Relaxed structures: P-62m Pd2Ge(10-11) on Fm-3m TaN(100)

2 cells of Pd2Ge(10-11) on 10 of TaN(100), with [1-210] along [01-3]; the film is strained by +4.1% and +2.9% in the plane and −4.0% along its normal. The learned potential PET-MAD placed the film on the substrate, for up to three pairs of terminations. DFT then relaxed up to 6 Å on each side of the interface, with the rest of the substrate held and the rest of the film rigid, and the same atoms of each slab alone.

The interface (24 Ge, 60 N, 48 Pd and 60 Ta atoms), relaxed in r2SCAN+rVV10:
192
Lattice="3.1032 6.2063 0 -12.4126 6.2063 0 0 0 38.4" pbc="T T F"
N -3.381 3.003 7.418
N -0.277 3.003 7.418
N -9.587 6.106 7.418
N -6.484 6.106 7.418
N -3.381 6.106 7.418
N -0.277 6.106 7.418
N 2.826 6.106 7.418
N -9.587 9.209 7.418
N -6.484 9.209 7.418
N -3.381 9.209 7.418
Ta -1.831 1.448 7.78
Ta -8.037 4.551 7.78
Ta -4.934 4.551 7.78
Ta -1.831 4.551 7.78
Ta 1.273 4.551 7.78
Ta -11.14 7.654 7.78
Ta -8.037 7.654 7.78
Ta -4.934 7.654 7.78
Ta -1.831 7.654 7.78
Ta -8.037 10.757 7.78
Ta -3.341 3.025 9.705
Ta -0.238 3.025 9.705
Ta -9.547 6.128 9.705
Ta -6.444 6.128 9.705
Ta -3.341 6.128 9.705
Ta -0.238 6.128 9.705
Ta 2.865 6.128 9.705
Ta -9.547 9.231 9.705
Ta -6.444 9.231 9.705
Ta -3.341 9.231 9.705
N -1.789 1.476 9.956
N -7.995 4.58 9.956
N -4.892 4.58 9.956
N -1.789 4.579 9.956
N 1.314 4.579 9.956
N -11.098 7.683 9.956
N -7.995 7.683 9.956
N -4.892 7.683 9.956
N -1.789 7.683 9.956
N -7.995 10.786 9.956
N -3.404 3.011 11.96
N -0.301 3.011 11.96
N -9.61 6.114 11.96
N -6.507 6.114 11.96
N -3.404 6.114 11.96
N -0.301 6.114 11.96
N 2.802 6.114 11.96
N -9.61 9.217 11.96
N -6.507 9.217 11.96
N -3.404 9.217 11.96
Ta -1.844 1.462 12.171
Ta -8.05 4.565 12.171
Ta -4.947 4.565 12.171
Ta -1.844 4.565 12.171
Ta 1.259 4.565 12.171
Ta -11.154 7.668 12.171
Ta -8.05 7.668 12.171
Ta -4.947 7.668 12.171
Ta -1.844 7.668 12.171
Ta -8.05 10.771 12.171
Ta -3.047 3.13 14.132
Ta 0.049 3.151 14.115
Ta -6.162 6.169 14.14
Ta 0.06 6.202 14.148
Ta -6.191 9.407 14.144
Ta -6.169 3.119 14.163
Ta -12.356 6.208 14.154
Ta -9.291 6.233 14.153
Ta -3.081 6.233 14.164
Ta -9.279 9.377 14.152
N -4.691 7.799 14.344
N -1.518 1.563 14.403
N -4.615 4.654 14.443
N -1.523 4.685 14.422
N -10.843 7.798 14.441
N -7.735 7.797 14.374
N -1.485 7.771 14.392
N -7.74 4.676 14.455
N 1.585 4.682 14.463
N -7.743 10.892 14.514
N -0.107 3.153 16.309
N -6.306 3.186 16.411
N -3.153 6.055 16.401
N -6.1 6.248 16.425
N -0.02 6.247 16.445
N -3.155 3.04 16.498
N 3.004 6.136 16.469
N -9.448 6.284 16.456
Ta -7.774 7.592 16.482
Ta -4.474 7.715 16.511
Ta -1.726 7.718 16.527
N -9.314 9.278 16.496
N -6.199 9.297 16.516
Ta -1.512 1.596 16.573
Ta 1.43 4.552 16.646
Ta -7.801 4.8 16.641
Ta -11.035 7.799 16.63
Ta -4.718 4.576 16.661
Ta -1.606 4.649 16.657
Ta -7.756 10.876 16.721
N -7.759 7.814 18.53
Ta -6.192 3.162 18.634
Ta -0.047 5.942 18.637
Ta -6.209 6.057 18.621
Ta -3.116 6.181 18.639
N -4.689 7.786 18.576
N -1.582 1.495 18.652
Ta 0.031 3.045 18.682
Ta -3.16 3.231 18.734
Ta -9.353 6.133 18.687
Ta -12.308 6.187 18.67
N -1.5 7.695 18.664
Ta -9.295 9.475 18.668
Ta -6.199 9.462 18.708
N -1.584 4.576 18.904
N -4.657 4.707 18.95
N 1.607 4.681 18.887
N -10.801 7.753 18.86
N -7.74 4.634 18.956
N -7.765 10.858 19.069
Pd -7.235 7.485 20.632
Pd 0.721 7.365 20.723
Pd -1.961 8.211 20.807
Pd -9.98 8.159 20.936
Pd -7.117 4.003 21.199
Pd 0.611 4.145 21.297
Ge -5.04 8.012 21.584
Ge -0.221 1.873 21.651
Pd -2.268 3.679 21.751
Ge -8.797 5.923 21.777
Ge -1.018 5.933 21.773
Pd -6.803 9.908 21.837
Pd -3.483 6.177 22.125
Ge -4.776 4.031 22.26
Ge -9.413 10.196 22.298
Pd -11.289 6.126 22.412
Pd -6.224 6.132 22.853
Pd 1.506 6.193 23.028
Pd -8.441 7.989 23.242
Pd -0.723 8.009 23.276
Pd -3.52 8.748 23.512
Pd 1.183 2.593 23.596
Pd -0.735 4.742 23.968
Pd -8.433 4.768 23.983
Ge -1.593 2.398 24.224
Ge -6.24 8.623 24.231
Pd -3.546 4.345 24.541
Ge -10.051 6.642 24.613
Ge -2.337 6.638 24.579
Pd -8.153 10.482 24.608
Ge -6.166 4.702 25.085
Ge 1.574 4.716 25.118
Pd -4.789 6.819 25.22
Pd -0.08 0.605 25.258
Pd -7.614 6.919 25.733
Pd 0.144 6.919 25.733
Pd -9.992 8.753 26.049
Pd -2.234 8.753 26.049
Pd -0.352 3.271 26.309
Pd -5.007 9.478 26.309
Pd -9.874 5.44 26.814
Pd -2.116 5.44 26.814
Ge -2.985 3.092 26.967
Ge -7.64 9.299 26.967
Pd -4.903 4.962 27.442
Pd -9.558 11.168 27.442
Ge -11.479 7.291 27.481
Ge -3.721 7.291 27.481
Ge -7.527 5.415 27.836
Ge 0.23 5.414 27.836
Pd -1.485 1.405 28.081
Pd -6.14 7.611 28.081
Pd -9.047 7.62 28.421
Pd -1.289 7.62 28.421
Pd 1.066 3.189 28.75
Pd -3.589 9.396 28.75
Pd -1.516 4.087 29.278
Pd -6.17 10.294 29.278
Pd -11.25 6.049 29.652
Pd -3.492 6.049 29.652
Ge -4.388 3.772 29.766
Ge -9.042 9.978 29.766
Pd -6.322 5.668 30.072
Pd 1.436 5.668 30.072
Ge -0.363 1.814 30.375
Ge -5.018 8.02 30.375
Pd -2.809 2.015 30.617
Ge -8.832 6.178 30.566
Ge -1.074 6.178 30.566
Pd -7.463 8.222 30.617
Pd -10.304 8.22 30.989
Pd -2.546 8.22 30.989

The slab of Fm-3m TaN(100) alone (60 N and 60 Ta atoms), relaxed in r2SCAN+rVV10:
120
Lattice="3.1032 6.2063 0 -12.4126 6.2063 0 0 0 25.6" pbc="T T F"
N -3.381 3.003 7.028
N -0.277 3.003 7.028
N -9.587 6.106 7.028
N -6.484 6.106 7.028
N -3.381 6.106 7.028
N -0.277 6.106 7.028
N 2.826 6.106 7.028
N -9.587 9.209 7.028
N -6.484 9.209 7.028
N -3.381 9.209 7.028
Ta -1.831 1.448 7.39
Ta -8.037 4.551 7.39
Ta -4.934 4.551 7.39
Ta -1.831 4.551 7.39
Ta 1.273 4.551 7.39
Ta -11.14 7.654 7.39
Ta -8.037 7.654 7.39
Ta -4.934 7.654 7.39
Ta -1.831 7.654 7.39
Ta -8.037 10.757 7.39
Ta -3.341 3.025 9.315
Ta -0.238 3.025 9.315
Ta -9.547 6.128 9.315
Ta -6.444 6.128 9.315
Ta -3.341 6.128 9.315
Ta -0.238 6.128 9.315
Ta 2.865 6.128 9.315
Ta -9.547 9.231 9.315
Ta -6.444 9.231 9.315
Ta -3.341 9.231 9.315
N -1.789 1.476 9.566
N -7.995 4.58 9.566
N -4.892 4.58 9.566
N -1.789 4.579 9.566
N 1.314 4.579 9.566
N -11.098 7.683 9.566
N -7.995 7.683 9.566
N -4.892 7.683 9.566
N -1.789 7.683 9.566
N -7.995 10.786 9.566
N -3.404 3.011 11.57
N -0.301 3.011 11.57
N -9.61 6.114 11.57
N -6.507 6.114 11.57
N -3.404 6.114 11.57
N -0.301 6.114 11.57
N 2.802 6.114 11.57
N -9.61 9.217 11.57
N -6.507 9.217 11.57
N -3.404 9.217 11.57
Ta -1.844 1.462 11.781
Ta -8.05 4.565 11.781
Ta -4.947 4.565 11.781
Ta -1.844 4.565 11.781
Ta 1.259 4.565 11.781
Ta -11.154 7.668 11.781
Ta -8.05 7.668 11.781
Ta -4.947 7.668 11.781
Ta -1.844 7.668 11.781
Ta -8.05 10.771 11.781
Ta -6.149 3.132 13.744
Ta -3.043 3.143 13.745
Ta -12.353 6.244 13.748
Ta -9.252 6.234 13.748
Ta -6.147 6.246 13.745
Ta 0.058 6.237 13.742
Ta -9.251 9.344 13.743
Ta 0.058 3.129 13.752
Ta -3.046 6.235 13.753
Ta -6.148 9.341 13.751
N -1.515 1.583 14.048
N -7.707 4.684 14.044
N -4.618 4.686 14.049
N 1.597 4.685 14.046
N -7.718 7.788 14.049
N -1.502 7.788 14.043
N -7.718 10.893 14.05
N -1.504 4.685 14.055
N -10.812 7.787 14.053
N -4.612 7.789 14.056
N -3.14 3.122 16.018
N -0.04 3.065 16.028
N -9.343 6.158 16.021
N -6.247 6.219 16.02
N -3.15 6.189 16.03
N -0.046 6.183 16.008
N 3.06 6.219 16.021
N -9.355 9.311 16.013
N -6.256 9.309 16.023
N -3.139 9.266 16.011
Ta -1.63 1.533 16.245
Ta -7.769 4.637 16.241
Ta -4.734 4.631 16.244
Ta 1.504 4.65 16.241
Ta -7.826 7.746 16.243
Ta -1.572 7.751 16.24
Ta -7.821 10.855 16.249
Ta -1.575 4.651 16.256
Ta -10.87 7.747 16.251
Ta -4.699 7.762 16.256
Ta -6.205 3.123 18.178
Ta 0.006 3.127 18.181
Ta -3.067 3.151 18.178
Ta -12.38 6.242 18.178
Ta -9.309 6.239 18.179
Ta -3.1 6.223 18.18
Ta 0.013 6.225 18.178
Ta -6.166 6.253 18.181
Ta -9.292 9.336 18.181
Ta -6.191 9.32 18.178
N -7.752 4.69 18.549
N -1.538 7.787 18.549
N -1.544 1.568 18.567
N -4.653 4.667 18.57
N -1.536 4.688 18.596
N 1.568 4.681 18.562
N -10.853 7.794 18.588
N -7.751 7.774 18.571
N -4.632 7.785 18.602
N -7.739 10.878 18.574

The strained slab of P-62m Pd2Ge(10-11) alone (24 Ge and 48 Pd atoms), relaxed in r2SCAN+rVV10:
72
Lattice="3.1032 6.2063 0 -12.4126 6.2063 0 0 0 24" pbc="T T F"
Pd -2.501 1.264 6.806
Pd -7.156 7.47 6.806
Pd -9.955 8.195 7.115
Pd -2.197 8.195 7.115
Ge -0.191 1.841 7.57
Pd -7.082 4.179 7.567
Pd 0.676 4.179 7.567
Ge -4.846 8.047 7.57
Ge -8.803 5.955 7.732
Ge -1.045 5.955 7.732
Pd -2.12 3.667 8.009
Pd -6.775 9.873 8.009
Ge -4.704 4.049 8.424
Ge -9.359 10.255 8.424
Pd -11.17 6.168 8.56
Pd -3.412 6.168 8.56
Pd -6.155 6.338 9.083
Pd 1.603 6.338 9.083
Pd -8.44 8.023 9.393
Pd -0.682 8.023 9.393
Pd 1.128 2.605 9.73
Pd -3.526 8.812 9.73
Pd -8.433 4.912 10.068
Pd -0.676 4.912 10.068
Ge -1.522 2.491 10.304
Ge -6.176 8.697 10.304
Pd -3.483 4.333 10.748
Pd -8.138 10.539 10.748
Ge -10.039 6.721 10.769
Ge -2.281 6.721 10.769
Ge -6.149 4.782 11.188
Ge 1.609 4.782 11.188
Pd -0.07 0.664 11.407
Pd -4.725 6.871 11.407
Pd -7.578 6.999 11.871
Pd 0.18 6.999 11.871
Pd -9.956 8.832 12.188
Pd -2.198 8.832 12.188
Pd -0.316 3.351 12.447
Pd -4.97 9.557 12.447
Pd -9.837 5.519 12.952
Pd -2.079 5.519 12.952
Ge -2.949 3.172 13.105
Ge -7.604 9.379 13.105
Pd -4.867 5.042 13.58
Ge -11.443 7.371 13.619
Ge -3.685 7.371 13.619
Pd -9.522 11.248 13.58
Ge -7.491 5.494 13.974
Ge 0.267 5.494 13.974
Pd -1.449 1.485 14.22
Pd -6.104 7.691 14.22
Pd -9.011 7.7 14.559
Pd -1.253 7.7 14.559
Pd 1.102 3.269 14.888
Pd -3.553 9.475 14.888
Pd -1.479 4.167 15.416
Pd -6.134 10.373 15.416
Pd -11.214 6.129 15.79
Pd -3.456 6.128 15.79
Ge -4.351 3.852 15.904
Ge -9.006 10.058 15.904
Pd -6.286 5.748 16.21
Pd 1.472 5.748 16.21
Ge -0.327 1.894 16.513
Ge -4.981 8.1 16.513
Ge -8.795 6.257 16.705
Ge -1.038 6.257 16.705
Pd -2.772 2.095 16.755
Pd -7.427 8.301 16.755
Pd -10.268 8.3 17.127
Pd -2.51 8.3 17.127

The interface (24 Ge, 60 N, 48 Pd and 60 Ta atoms), relaxed in r2SCAN+rVV10:
192
Lattice="3.1032 6.2063 0 -12.4126 6.2063 0 0 0 38.4" pbc="T T F"
N -3.381 3.003 7.386
N -0.277 3.003 7.386
N -9.587 6.106 7.386
N -6.484 6.106 7.386
N -3.381 6.106 7.386
N -0.277 6.106 7.386
N 2.826 6.106 7.386
N -9.587 9.209 7.386
N -6.484 9.209 7.386
N -3.381 9.209 7.386
Ta -1.831 1.448 7.747
Ta -8.037 4.551 7.747
Ta -4.934 4.551 7.747
Ta -1.831 4.551 7.747
Ta 1.273 4.551 7.747
Ta -11.14 7.654 7.747
Ta -8.037 7.654 7.747
Ta -4.934 7.654 7.747
Ta -1.831 7.654 7.747
Ta -8.037 10.757 7.747
Ta -3.341 3.025 9.673
Ta -0.238 3.025 9.673
Ta -9.547 6.128 9.673
Ta -6.444 6.128 9.673
Ta -3.341 6.128 9.673
Ta -0.238 6.128 9.673
Ta 2.865 6.128 9.673
Ta -9.547 9.231 9.673
Ta -6.444 9.231 9.673
Ta -3.341 9.231 9.673
N -1.789 1.476 9.924
N -7.995 4.58 9.924
N -4.892 4.58 9.924
N -1.789 4.579 9.924
N 1.314 4.579 9.924
N -11.098 7.683 9.924
N -7.995 7.683 9.924
N -4.892 7.683 9.924
N -1.789 7.683 9.924
N -7.995 10.786 9.924
N -3.404 3.011 11.927
N -0.301 3.011 11.927
N -9.61 6.114 11.927
N -6.507 6.114 11.927
N -3.404 6.114 11.927
N -0.301 6.114 11.927
N 2.802 6.114 11.927
N -9.61 9.217 11.927
N -6.507 9.217 11.927
N -3.404 9.217 11.927
Ta -1.844 1.462 12.139
Ta -8.05 4.565 12.139
Ta -4.947 4.565 12.139
Ta -1.844 4.565 12.139
Ta 1.259 4.565 12.139
Ta -11.154 7.668 12.139
Ta -8.05 7.668 12.139
Ta -4.947 7.668 12.139
Ta -1.844 7.668 12.139
Ta -8.05 10.771 12.139
Ta -6.381 3.215 14.11
Ta -3.342 3.19 14.108
Ta -9.581 5.887 14.115
Ta -6.439 6.213 14.15
Ta 2.883 6.156 14.146
Ta -9.662 9.349 14.134
Ta -0.171 2.952 14.191
Ta -3.201 6.148 14.161
Ta -0.359 6.149 14.168
N -8.209 7.649 14.229
N -4.732 7.72 14.243
Ta -6.482 9.124 14.169
N -1.887 1.5 14.268
N -10.921 7.582 14.256
N -1.776 7.864 14.27
N -1.701 4.494 14.43
N -7.977 4.551 14.403
N -4.834 4.723 14.432
N 1.225 4.68 14.411
N -8.066 10.713 14.443
Ta -7.908 7.699 16.335
Ta -1.596 1.486 16.411
N -3.301 3.022 16.438
N -0.288 3.163 16.44
N -6.467 6.06 16.396
N -9.578 6.165 16.358
N -3.481 6.175 16.398
N -0.12 6.213 16.418
Ta -1.814 7.519 16.356
Ta -11.214 7.719 16.372
Ta -5.079 7.668 16.378
N -9.551 9.214 16.425
N -3.367 9.2 16.403
N -6.447 9.329 16.428
N 2.887 6.065 16.464
Ta 1.283 4.596 16.642
Ta -1.81 4.742 16.625
Ta -8.01 4.609 16.653
Ta -4.887 4.557 16.651
Ta -7.995 10.791 16.681
N -4.952 7.651 18.442
N -1.807 7.718 18.415
N -1.736 1.481 18.459
N -11.064 7.638 18.469
N -8.005 7.625 18.476
Ta -0.177 3.183 18.606
Ta -9.419 5.993 18.644
Ta -6.427 5.979 18.645
Ta -9.557 9.344 18.623
Ta -3.317 9.344 18.601
Ta -3.406 3.108 18.653
Ta 2.891 5.996 18.73
Ta -3.284 6.072 18.678
Ta -0.351 6.103 18.702
Ta -6.583 9.245 18.652
N -8.026 4.418 18.921
N -1.81 4.434 18.864
N 1.306 4.684 18.93
N -4.86 4.598 18.968
N -7.967 10.823 18.954
Pd -11.296 8.254 20.634
Pd -8.448 8.18 20.935
Pd -3.4 8.154 20.884
Pd -3.68 1.979 21.073
Ge -1.923 6.045 21.239
Ge -1.281 1.842 21.428
Pd 0.579 5.637 21.42
Pd -7.043 5.723 21.378
Ge -9.687 5.996 21.387
Ge -5.951 8.065 21.371
Ge -9.894 9.95 21.948
Pd -9.084 12.227 21.929
Ge -5.231 3.727 22.018
Pd -4.354 5.979 22.072
Pd -7.227 10.117 22.544
Pd -2.458 3.963 22.554
Pd 0.23 3.235 22.925
Pd -4.499 9.475 22.939
Pd -9.993 7.623 23.246
Pd -2.171 7.554 23.36
Pd -7.143 7.478 23.613
Pd -2.428 1.266 23.656
Ge -8.463 5.354 23.928
Ge -0.699 5.358 23.877
Ge 0.018 1.097 24.237
Ge -4.647 7.307 24.238
Pd -5.805 4.943 24.287
Pd 1.997 4.941 24.259
Ge -3.882 3.04 24.784
Ge -8.54 9.244 24.808
Pd -10.787 5.426 24.92
Pd -3.047 5.402 24.941
Pd -1.238 3.227 25.38
Pd -5.927 9.417 25.386
Pd -10.832 8.668 25.703
Pd -3.075 8.668 25.703
Pd -8.483 6.833 26.018
Pd -0.725 6.833 26.018
Pd -1.019 0.554 26.442
Pd -5.674 6.761 26.442
Ge -7.111 4.65 26.647
Ge 0.647 4.65 26.647
Pd -4.457 4.205 27.112
Ge -11.027 6.594 27.148
Ge -3.269 6.594 27.148
Pd -9.112 10.411 27.112
Ge -2.488 2.377 27.547
Ge -7.143 8.583 27.547
Pd -9.409 4.816 27.774
Pd -1.652 4.816 27.774
Pd 0.132 2.505 28.116
Pd -4.522 8.712 28.116
Pd -9.409 7.897 28.456
Pd -1.651 7.897 28.456
Pd -7.108 6.202 28.737
Pd 0.65 6.202 28.737
Pd -4.419 6.032 29.308
Pd -9.074 12.238 29.308
Ge -5.676 3.902 29.464
Ge -10.331 10.109 29.464
Pd -3.081 3.565 29.803
Pd -7.736 9.771 29.803
Ge -9.785 5.861 30.137
Ge -2.027 5.861 30.137
Ge -1.142 1.764 30.282
Pd -8.057 4.111 30.321
Pd -0.299 4.111 30.321
Ge -5.797 7.97 30.282
Pd -10.983 8.06 30.697
Pd -3.225 8.06 30.697
Pd -8.098 7.36 31.003
Pd -0.34 7.36 31.003

The strained slab of P-62m Pd2Ge(10-11) alone (24 Ge and 48 Pd atoms), relaxed in r2SCAN+rVV10:
72
Lattice="3.1032 6.2063 0 -12.4126 6.2063 0 0 0 24" pbc="T T F"
Pd 0.916 2.086 6.8
Pd -3.742 8.282 6.797
Pd -4.007 2.071 7.222
Pd -8.662 8.262 7.219
Ge -10.023 6.21 7.288
Ge -2.261 6.218 7.291
Ge -1.546 1.853 7.478
Ge -6.203 8.045 7.473
Pd -7.493 5.718 7.723
Pd 0.256 5.722 7.732
Ge -5.566 3.853 8.072
Ge -10.2 10.056 8.08
Pd -4.647 6.119 8.215
Pd -9.309 12.335 8.208
Pd -2.671 4.113 8.553
Pd -7.352 10.314 8.555
Pd -0.071 3.254 9.066
Pd -4.745 9.46 9.054
Pd -10.209 7.712 9.411
Pd -2.455 7.726 9.409
Pd -2.677 1.431 9.749
Pd -7.332 7.634 9.747
Ge -8.697 5.454 9.983
Ge -0.933 5.454 9.992
Ge -0.226 1.172 10.387
Pd -6.054 5.009 10.399
Pd 1.711 5.013 10.4
Ge -4.883 7.382 10.387
Ge -4.114 3.155 10.891
Ge -8.767 9.357 10.894
Pd -11.027 5.515 11.017
Pd -3.272 5.518 11.011
Pd -1.483 3.331 11.522
Pd -6.135 9.536 11.522
Pd -11.065 8.758 11.824
Pd -3.307 8.758 11.824
Pd -8.715 6.923 12.139
Pd -0.957 6.923 12.139
Pd -1.252 0.644 12.562
Pd -5.906 6.851 12.562
Ge -7.343 4.74 12.768
Ge 0.414 4.74 12.768
Pd -4.69 4.295 13.232
Pd -9.344 10.501 13.232
Ge -11.259 6.684 13.269
Ge -3.501 6.684 13.269
Ge -2.72 2.467 13.668
Ge -7.375 8.673 13.668
Pd -9.642 4.906 13.895
Pd -1.884 4.906 13.895
Pd -0.1 2.596 14.237
Pd -4.755 8.802 14.237
Pd -9.642 7.987 14.577
Pd -1.884 7.987 14.577
Pd -7.34 6.293 14.858
Pd 0.418 6.292 14.858
Pd -4.651 6.122 15.429
Pd -9.306 12.328 15.429
Ge -5.909 3.992 15.584
Ge 1.849 3.992 15.584
Pd -3.314 3.655 15.924
Pd -7.968 9.861 15.924
Ge -10.017 5.951 16.258
Ge -2.259 5.951 16.258
Ge -1.375 1.854 16.402
Pd -8.29 4.201 16.441
Pd -0.532 4.201 16.441
Ge -6.029 8.061 16.402
Pd -11.216 8.15 16.817
Pd -3.458 8.15 16.817
Pd -8.33 7.45 17.124
Pd -0.572 7.45 17.124

The interface (24 Ge, 60 N, 48 Pd and 60 Ta atoms), relaxed in r2SCAN+rVV10:
192
Lattice="3.1032 6.2063 0 -12.4126 6.2063 0 0 0 38.4" pbc="T T F"
N -3.381 3.003 7.367
N -0.277 3.003 7.367
N -9.587 6.106 7.367
N -6.484 6.106 7.367
N -3.381 6.106 7.367
N -0.277 6.106 7.367
N 2.826 6.106 7.367
N -9.587 9.209 7.367
N -6.484 9.209 7.367
N -3.381 9.209 7.367
Ta -1.831 1.448 7.729
Ta -8.037 4.551 7.729
Ta -4.934 4.551 7.729
Ta -1.831 4.551 7.729
Ta 1.273 4.551 7.729
Ta -11.14 7.654 7.729
Ta -8.037 7.654 7.729
Ta -4.934 7.654 7.729
Ta -1.831 7.654 7.729
Ta -8.037 10.757 7.729
Ta -3.341 3.025 9.654
Ta -0.238 3.025 9.654
Ta -9.547 6.128 9.654
Ta -6.444 6.128 9.654
Ta -3.341 6.128 9.654
Ta -0.238 6.128 9.654
Ta 2.865 6.128 9.654
Ta -9.547 9.231 9.654
Ta -6.444 9.231 9.654
Ta -3.341 9.231 9.654
N -1.789 1.476 9.905
N -7.995 4.58 9.905
N -4.892 4.58 9.905
N -1.789 4.579 9.905
N 1.314 4.579 9.905
N -11.098 7.683 9.905
N -7.995 7.683 9.905
N -4.892 7.683 9.905
N -1.789 7.683 9.905
N -7.995 10.786 9.905
N -3.404 3.011 11.909
N -0.301 3.011 11.909
N -9.61 6.114 11.909
N -6.507 6.114 11.909
N -3.404 6.114 11.909
N -0.301 6.114 11.909
N 2.802 6.114 11.909
N -9.61 9.217 11.909
N -6.507 9.217 11.909
N -3.404 9.217 11.909
Ta -1.844 1.462 12.12
Ta -8.05 4.565 12.12
Ta -4.947 4.565 12.12
Ta -1.844 4.565 12.12
Ta 1.259 4.565 12.12
Ta -11.154 7.668 12.12
Ta -8.05 7.668 12.12
Ta -4.947 7.668 12.12
Ta -1.844 7.668 12.12
Ta -8.05 10.771 12.12
Ta -3.362 2.849 14.147
Ta -0.097 3.062 14.143
Ta -9.575 5.989 14.126
Ta -3.511 6.116 14.136
Ta 2.892 6.247 14.1
Ta -0.282 6.338 14.126
Ta -3.492 9.193 14.121
Ta -9.715 9.275 14.147
Ta -6.475 9.406 14.123
N -4.917 4.396 14.245
N -1.812 4.592 14.219
Ta -6.339 6.136 14.154
N -8.035 7.699 14.239
N -7.892 4.654 14.342
N 1.267 4.795 14.266
N -8.175 10.797 14.343
N -1.671 1.544 14.36
N -11.024 7.607 14.385
N -1.994 7.682 14.353
N -5.015 7.782 14.401
N -3.381 3.147 16.35
Ta -4.94 4.758 16.347
N -0.246 6.057 16.339
N -9.584 6.215 16.339
N -6.442 9.075 16.309
N -0.398 3.062 16.371
Ta 1.285 4.429 16.377
Ta -1.868 4.646 16.433
N -6.604 6.109 16.412
N 2.856 6.112 16.365
N -3.273 6.2 16.412
N -9.489 9.286 16.424
N -3.39 9.268 16.411
Ta -8.209 4.539 16.527
Ta -8.038 7.717 16.491
Ta -7.853 10.77 16.517
Ta -1.865 1.452 16.569
Ta -4.914 7.573 16.627
Ta -11.177 7.787 16.591
Ta -1.716 7.755 16.559
N -4.969 4.503 18.421
N -1.76 4.616 18.447
N 1.305 4.694 18.476
N -8.11 7.572 18.541
Ta -6.483 9.351 18.523
Ta -3.342 2.953 18.574
Ta -0.114 3.011 18.634
N -8.084 4.729 18.57
Ta -0.196 6.314 18.611
Ta 2.824 6.289 18.594
Ta -3.324 9.113 18.638
N -7.918 11.012 18.581
Ta -3.574 6.146 18.692
Ta -6.394 6.19 18.702
N -11.002 7.512 18.743
N -1.904 7.575 18.739
Ta -9.715 9.13 18.673
N -1.736 1.624 18.825
N -4.981 7.844 18.856
Ta -9.474 6.171 19.442
Pd -8.074 10.277 20.703
Pd -3.364 4.25 20.953
Ge -1.246 8.235 21.143
Pd -6.239 3.718 21.235
Pd 1.497 3.777 21.155
Ge -5.005 6.072 21.189
Ge 2.725 6.07 21.273
Ge -9.212 8.149 21.26
Pd -7.482 6.273 21.527
Ge -0.992 4.036 21.556
Pd 0.121 6.228 21.62
Ge -5.695 10.289 21.593
Pd -10.314 6.203 22.24
Pd -2.651 6.55 22.231
Pd -0.088 1.902 22.59
Pd -4.897 8.145 22.589
Pd -2.761 2.643 23.015
Pd -7.572 8.859 22.981
Pd -4.713 4.817 23.408
Pd -9.42 10.996 23.383
Ge -10.381 8.703 23.738
Ge -2.637 8.727 23.68
Pd -7.583 4.439 23.923
Pd 0.18 4.416 23.931
Ge 1.393 6.71 23.942
Ge -6.387 6.702 23.951
Ge -2.438 4.78 24.502
Ge -7.118 10.966 24.531
Pd -8.864 6.889 24.621
Pd -1.091 6.902 24.592
Pd -11.681 6.937 25.116
Pd -3.92 6.965 25.115
Pd -1.476 2.589 25.427
Pd -6.15 8.802 25.377
Pd -4.4 3.358 25.726
Pd -9.055 9.565 25.726
Pd -6.231 5.626 26.201
Pd 1.527 5.626 26.201
Ge 0.773 3.169 26.363
Ge -3.882 9.375 26.363
Pd -9.017 5.007 26.817
Pd -1.259 5.007 26.817
Ge -7.782 7.499 26.816
Ge -0.024 7.499 26.816
Ge -3.888 5.516 27.307
Ge -8.543 11.722 27.307
Pd -10.162 7.622 27.524
Pd -2.404 7.622 27.524
Pd -0.643 1.528 27.866
Pd -5.298 7.734 27.866
Pd -3.076 3.296 28.233
Pd -7.73 9.502 28.233
Pd -5.828 4.093 28.467
Pd 1.93 4.093 28.467
Pd -7.58 6.268 28.896
Pd 0.178 6.268 28.896
Ge -0.766 3.903 29.244
Ge -5.42 10.109 29.244
Pd -10.34 5.733 29.584
Pd -2.582 5.733 29.584
Ge -9.13 7.954 29.897
Ge -1.372 7.954 29.897
Pd 0.86 2.046 30.146
Ge -5.231 6.212 30.091
Ge 2.527 6.212 30.091
Pd -3.795 8.252 30.146
Pd -1.984 2.134 30.489
Pd -6.638 8.34 30.489
Pd -4.309 3.966 30.785
Pd -8.964 10.172 30.785
Pd -7.017 4.69 31.042
Pd 0.741 4.69 31.042
